Zr2FeAu (Pmc21)

This crystal was built from Zr2CoPt (Pmc21; itself a constructed crystal) by replacing Co by Ni, then replacing Pt by Au, then replacing Ni by Fe.

How was it computed?
We optimised the atoms and lattice with plane-wave r2SCAN in our DFT code, keeping the symmetry. For comparison we relaxed it with the hybrid HSE06 (our DFT code), PBEsol (our DFT code) and the machine-learned potential PET-OMat-S.

Computing times, on virtual CPUs of a shared AMD EPYC server
Method | k-points | One run
r2SCAN (our DFT code) | 10×7×6 | 2.8 min on 1 CPU
r2SCAN (VASP) | 10×7×6 | not given
PBEsol (our DFT code) | 10×7×6 | 1.7 min on 1 CPU
r2SCAN (our DFT code, second run) | 10×7×6 | 4.9 min on 2 CPUs
TASK (VASP) | 10×7×6 | not given
HSE06 (our DFT code) | 8×6×5 | 98 s on 6 CPUs
PET-OMat-S | n/a | under 1 s on 1 CPU
PBEsol+DMFT (w2dynamics) | 8×6×6 | not given
One run is the wall time to compute the 8-atom cell from scratch, at fixed geometry with those k-points, plus any analysis of its bands, orbitals and charges, which differs between methods. DMFT's k-points and times are for primitive cells, which can have fewer atoms, and one run covers its bands and all the iterations of its loop.

The properties listed below are for a state with no moment on Fe. HSE06 tends to make a metal's bands too wide and its moments too large, so a GGA is often nearer to measurement. The density of states is a broadened average over interpolated bands, and can be 20% or more from the value at the Fermi level itself.

Where are the atoms?
data_Zr2FeAu
_symmetry_space_group_name_H-M 'Pmc21'
_symmetry_Int_Tables_number 26
_cell_length_a 4.289
_cell_length_b 5.619
_cell_length_c 6.109
_cell_angle_alpha 90
_cell_angle_beta 90
_cell_angle_gamma 90
loop_
_atom_site_label
_atom_site_fract_x
_atom_site_fract_y
_atom_site_fract_z
Fe1 0 0.5698 0.1306
Zr1 0 0.155 0.0066
Zr2 0.5 0.4093 0.3482
Au1 0.5 0.0972 0.7076

What does the calculation predict?
Method | Formation energy (eV/atom) | Volume per atom (Å³) | Bulk modulus (GPa) | Density of states at E_F (states/eV per atom)
r2SCAN | −0.222 | 18.41 | n/a | 0.88
HSE06 | −0.023 | 18.29 | n/a | 0.63
PBEsol | −0.356 | 17.88 | n/a | 0.91
PET-OMat-S | −0.335 | 18.62 | 122 | n/a

It has no band gap in r2SCAN, and the states at the Fermi level are mainly Zr d and Fe d. It has none in HSE06 either. The force field EAM has no result, as it relaxes the crystal to another structure. Dynamical mean-field theory (PBEsol+DMFT in w2dynamics; U = 6.6 eV and J = 0.82 eV on Fe d) describes the paramagnet at 600 K. Such results depend on U and J. The paramagnet is a Fermi liquid. It has a mass enhancement of 1.2 and no large unscreened d moment.

What is known of its stability?
At 0 K, PET-OMat-S finds no imaginary vibration in a supercell of 64 atoms.